Relaxed crystal structures

La2SiF2 (P-3m1), relaxed in r2SCAN+rVV10:
{"group": "P-3m1", "cell": {"a": 4.251, "c": 7.056}, "sites": [["La", "2d", "1/3", "2/3", 0.2483], ["Si", "1a", 0, 0, 0], ["F", "2d", "1/3", "2/3", 0.6047]]}

Ac2SiF2 (P-3m1), relaxed in r2SCAN+rVV10:
{"group": "P-3m1", "cell": {"a": 4.454, "c": 7.22}, "sites": [["Ac", "2d", "1/3", "2/3", 0.247], ["Si", "1a", 0, 0, 0], ["F", "2d", "1/3", "2/3", 0.6043]]}

Ac2SiCl2 (P-3m1), relaxed in r2SCAN+rVV10:
{"group": "P-3m1", "cell": {"a": 4.707, "c": 8.177}, "sites": [["Ac", "2d", "1/3", "2/3", 0.2094], ["Si", "1a", 0, 0, 0], ["Cl", "2d", "1/3", "2/3", 0.6166]]}

La6Si2O3N6 (P-1), relaxed in r2SCAN+rVV10:
{"group": "P-1", "cell": {"a": 6.816, "b": 6.77, "c": 7.336, "alpha": 62.74, "beta": 62.84, "gamma": 91.12}, "sites": [["La", "2i", 0.7236, 0.7591, 0.5098], ["La", "2i", 0.1736, 0.3183, 0.0044], ["La", "2i", 0.6802, 0.1736, -0.009], ["Si", "2i", 0.7431, 0.2419, 0.5054], ["O", "2i", 0.9957, 0.4606, 0.3183], ["N", "2i", 0.7029, 0.228, 0.292], ["N", "2i", 0.7677, -0.0121, 0.7012], ["N", "2i", 0.5235, 0.3019, 0.6981], ["O", "1a", 0, 0, 0]]}

Ac6Si2O3N6 (P-1), relaxed in r2SCAN+rVV10:
{"group": "P-1", "cell": {"a": 7.634, "b": 6.972, "c": 7.421, "alpha": 63.35, "beta": 59.49, "gamma": 91.4}, "sites": [["Ac", "2i", 0.6901, 0.7482, 0.4992], ["Ac", "2i", 0.1488, 0.2861, 0.0619], ["Ac", "2i", 0.6981, 0.1908, -0.039], ["Si", "2i", 0.7162, 0.2485, 0.503], ["O", "2i", 0.9271, 0.4881, 0.3391], ["N", "2i", 0.7045, 0.2514, 0.2731], ["N", "2i", 0.7562, 0.0078, 0.6679], ["N", "2i", 0.4897, 0.275, 0.7184], ["O", "1a", 0, 0, 0]]}

Ac3SiO2N3 (P-1), no spin, relaxed in r2SCAN+rVV10:
{"group": "P-1", "cell": {"a": 7.182, "b": 7.033, "c": 7.495, "alpha": 62.88, "beta": 61.74, "gamma": 91.32}, "sites": [["Ac", "2i", 0.7164, 0.7621, 0.5005], ["Ac", "2i", 0.1713, 0.3107, 0.0182], ["Ac", "2i", 0.6844, 0.1842, -0.0198], ["Si", "2i", 0.7336, 0.2448, 0.5048], ["O", "2i", 0.9566, 0.4823, 0.3235], ["N", "2i", 0.7093, 0.2213, 0.2937], ["N", "2i", 0.7769, 0.0152, 0.6882], ["N", "2i", 0.5027, 0.2829, 0.6994], ["O", "1a", 0, 0, 0], ["O", "1e", 0.5, 0.5, 0]]}
